Relaxed structures: KGaPo2

In KGaPo2, one Ga atom in 8 was replaced by Ge or Pb. All runs used one cell of 32 atoms, in which the atoms and the lattice relaxed.

KGaPo2 (I4/mcm), relaxed in r2SCAN:
{"group": "I4/mcm", "cell": {"a": 8.841, "c": 7.189}, "sites": [["Ga", "4b", 0, 0.5, 0.25], ["K", "4a", 0, 0, 0.25], ["Po", "8h", 0.1674, 0.3326, 0]]}

KGaPo2 (I4/mcm), relaxed in PBEsol:
{"group": "I4/mcm", "cell": {"a": 8.677, "c": 7.079}, "sites": [["Ga", "4b", 0, 0.5, 0.25], ["K", "4a", 0, 0, 0.25], ["Po", "8h", 0.1723, 0.3277, 0]]}

KGaPo2 (I4/mcm), relaxed in r2SCAN+rVV10:
{"group": "I4/mcm", "cell": {"a": 8.711, "c": 7.127}, "sites": [["Ga", "4b", 0, 0.5, 0.25], ["K", "4a", 0, 0, 0.25], ["Po", "8h", 0.1703, 0.3297, 0]]}

KGaPo2 (I4/mcm), relaxed in revPBE0:
{"group": "I4/mcm", "cell": {"a": 9.0, "c": 7.252}, "sites": [["Ga", "4b", 0, 0.5, 0.25], ["K", "4a", 0, 0, 0.25], ["Po", "8h", 0.164, 0.336, 0]]}

Ge substituting for Ga in KGaPo2 (I4/mcm), 1 in 8, spin-polarized, relaxed in r2SCAN:
{"group": "I-4m2", "cell": {"a": 12.497, "c": 14.352}, "sites": [["Ga", "2a", 0, 0, 0], ["Ga", "2b", 0, 0, 0.5], ["Ga", "2c", 0, 0.5, 0.25], ["Ga", "4e", 0, 0, 0.2489], ["Ga", "4f", 0, 0.5, 0.0012], ["Ge", "2d", 0, 0.5, 0.75], ["K", "8g", 0.2482, 0.2482, 0.5], ["K", "8h", 0.2494, 0.2506, 0.25], ["Po", "8i", 0, 0.1682, 0.6255], ["Po", "8i", 0, 0.169, 0.1232], ["Po", "8i", 0, 0.3287, 0.8786], ["Po", "8i", 0, 0.3318, 0.375]]}

Ge substituting for Ga in KGaPo2 (I4/mcm), 1 in 8, spin-polarized, relaxed in PBEsol:
{"group": "I-4m2", "cell": {"a": 12.255, "c": 14.109}, "sites": [["Ga", "2a", 0, 0, 0], ["Ga", "2b", 0, 0, 0.5], ["Ga", "2c", 0, 0.5, 0.25], ["Ga", "4e", 0, 0, 0.2482], ["Ga", "4f", 0, 0.5, 0.0014], ["Ge", "2d", 0, 0.5, 0.75], ["K", "8g", 0.2481, 0.2481, 0.5], ["K", "8h", 0.2493, 0.2507, 0.25], ["Po", "8i", 0, 0.1732, 0.6257], ["Po", "8i", 0, 0.1749, 0.1224], ["Po", "8i", 0, 0.3243, 0.878], ["Po", "8i", 0, 0.3263, 0.3751]]}

Ge substituting for Ga in KGaPo2 (I4/mcm), 1 in 8, spin-polarized, relaxed in HSE06:
{"group": "I-4m2", "cell": {"a": 12.521, "c": 14.332}, "sites": [["Ga", "2a", 0, 0, 0], ["Ga", "2b", 0, 0, 0.5], ["Ga", "2c", 0, 0.5, 0.25], ["Ga", "4e", 0, 0, 0.2487], ["Ga", "4f", 0, 0.5, 0.0009], ["Ge", "2d", 0, 0.5, 0.75], ["K", "8g", 0.2482, 0.2482, 0.5], ["K", "8h", 0.2494, 0.2506, 0.25], ["Po", "8i", 0, 0.1676, 0.6254], ["Po", "8i", 0, 0.1685, 0.1229], ["Po", "8i", 0, 0.3296, 0.8786], ["Po", "8i", 0, 0.3322, 0.3752]]}

Ge substituting for Ga in KGaPo2 (I4/mcm), 1 in 8, spin-polarized, relaxed in revPBE0:
{"group": "I-4m2", "cell": {"a": 12.716, "c": 14.485}, "sites": [["Ga", "2a", 0, 0, 0], ["Ga", "2b", 0, 0, 0.5], ["Ga", "2c", 0, 0.5, 0.25], ["Ga", "4e", 0, 0, 0.2489], ["Ga", "4f", 0, 0.5, 0.001], ["Ge", "2d", 0, 0.5, 0.75], ["K", "8g", 0.2483, 0.2483, 0.5], ["K", "8h", 0.2495, 0.2505, 0.25], ["Po", "8i", 0, 0.1645, 0.6254], ["Po", "8i", 0, 0.1653, 0.1234], ["Po", "8i", 0, 0.3321, 0.879], ["Po", "8i", 0, 0.3352, 0.375]]}

Pb substituting for Ga in KGaPo2 (I4/mcm), 1 in 8, spin-polarized, relaxed in r2SCAN:
{"group": "I-4m2", "cell": {"a": 12.526, "c": 14.53}, "sites": [["Ga", "2a", 0, 0, 0], ["Ga", "2b", 0, 0, 0.5], ["Ga", "2c", 0, 0.5, 0.25], ["Ga", "4e", 0, 0, 0.2488], ["Ga", "4f", 0, 0.5, 0.0056], ["K", "8g", 0.2456, 0.2456, 0.5], ["K", "8h", 0.2489, 0.2511, 0.75], ["Pb", "2d", 0, 0.5, 0.75], ["Po", "8i", 0, 0.1667, 0.6254], ["Po", "8i", 0, 0.1675, 0.1238], ["Po", "8i", 0, 0.3204, 0.8942], ["Po", "8i", 0, 0.3316, 0.3723]]}

Pb substituting for Ga in KGaPo2 (I4/mcm), 1 in 8, spin-polarized, relaxed in PBEsol:
{"group": "I-4m2", "cell": {"a": 12.285, "c": 14.275}, "sites": [["Ga", "2a", 0, 0, 0], ["Ga", "2b", 0, 0, 0.5], ["Ga", "2c", 0, 0.5, 0.25], ["Ga", "4e", 0, 0, 0.2484], ["Ga", "4f", 0, 0.5, 0.0053], ["K", "8g", 0.2453, 0.2453, 0.5], ["K", "8h", 0.2486, 0.2514, 0.75], ["Pb", "2d", 0, 0.5, 0.75], ["Po", "8i", 0, 0.1716, 0.6255], ["Po", "8i", 0, 0.1732, 0.123], ["Po", "8i", 0, 0.3152, 0.8939], ["Po", "8i", 0, 0.3263, 0.3725]]}

Pb substituting for Ga in KGaPo2 (I4/mcm), 1 in 8, spin-polarized, relaxed in r2SCAN+rVV10:
{"group": "I-4m2", "cell": {"a": 12.342, "c": 14.396}, "sites": [["Ga", "2a", 0, 0, 0], ["Ga", "2b", 0, 0, 0.5], ["Ga", "2c", 0, 0.5, 0.25], ["Ga", "4e", 0, 0, 0.249], ["Ga", "4f", 0, 0.5, 0.005], ["K", "8g", 0.2458, 0.2458, 0.5], ["K", "8h", 0.249, 0.251, 0.75], ["Pb", "2d", 0, 0.5, 0.75], ["Po", "8i", 0, 0.1697, 0.6253], ["Po", "8i", 0, 0.1703, 0.1237], ["Po", "8i", 0, 0.3172, 0.8934], ["Po", "8i", 0, 0.3284, 0.3726]]}

Pb substituting for Ga in KGaPo2 (I4/mcm), 1 in 8, spin-polarized, relaxed in HSE06:
{"group": "I-4m2", "cell": {"a": 12.549, "c": 14.505}, "sites": [["Ga", "2a", 0, 0, 0], ["Ga", "2b", 0, 0, 0.5], ["Ga", "2c", 0, 0.5, 0.25], ["Ga", "4e", 0, 0, 0.2485], ["Ga", "4f", 0, 0.5, 0.0058], ["K", "8g", 0.2457, 0.2457, 0.5], ["K", "8h", 0.2491, 0.2509, 0.75], ["Pb", "2d", 0, 0.5, 0.75], ["Po", "8i", 0, 0.1659, 0.6254], ["Po", "8i", 0, 0.1668, 0.1234], ["Po", "8i", 0, 0.3212, 0.8944], ["Po", "8i", 0, 0.3319, 0.3722]]}

Pb substituting for Ga in KGaPo2 (I4/mcm), 1 in 8, spin-polarized, relaxed in revPBE0:
{"group": "I-4m2", "cell": {"a": 12.744, "c": 14.66}, "sites": [["Ga", "2a", 0, 0, 0], ["Ga", "2b", 0, 0, 0.5], ["Ga", "2c", 0, 0.5, 0.25], ["Ga", "4e", 0, 0, 0.2485], ["Ga", "4f", 0, 0.5, 0.0062], ["K", "8g", 0.2456, 0.2456, 0.5], ["K", "8h", 0.249, 0.251, 0.75], ["Pb", "2d", 0, 0.5, 0.75], ["Po", "8i", 0, 0.1631, 0.6255], ["Po", "8i", 0, 0.1641, 0.1238], ["Po", "8i", 0, 0.3242, 0.895], ["Po", "8i", 0, 0.3353, 0.372]]}
